Relaxed crystal structures

La2CoPtO6 (P21/c), relaxed in r2SCAN+U:
{"group": "P2_1/c", "cell": {"a": 5.576, "b": 5.719, "c": 9.689, "beta": 125.13}, "sites": [["La", "4e", 0.2385, 0.0481, 0.7501], ["Co", "2a", 0, 0, 0], ["Pt", "2d", 0.5, 0, 0.5], ["O", "4e", 0.1611, 0.2022, 0.4543], ["O", "4e", 0.251, 0.7105, 0.4518], ["O", "4e", 0.3403, 0.024, 0.2522]]}

La2CoO4 (Ibam), relaxed in r2SCAN+U:
{"group": "Ibam", "cell": {"a": 5.837, "b": 16.214, "c": 5.75}, "sites": [["La", "8j", 0.7818, 0.1764, 0], ["Co", "4a", 0, 0, 0.25], ["O", "8j", 0.0793, 0.0793, 0], ["O", "8g", 0, 0.2615, 0.25]]}

La3CoO6 (Cmc21), relaxed in r2SCAN+U:
{"group": "Cmc2_1", "cell": {"a": 9.419, "b": 11.807, "c": 5.692}, "sites": [["La", "8b", 0.1972, 0.1102, 0.42], ["La", "4a", 0, 0.3945, 0.3789], ["Co", "4a", 0, 0.1856, -0.0458], ["O", "8b", 0.1513, 0.2597, 0.126], ["O", "8b", 0.3406, 0.012, 0.1535], ["O", "4a", 0, 0.0476, 0.1011], ["O", "4a", 0, 0.2153, 0.6389]]}
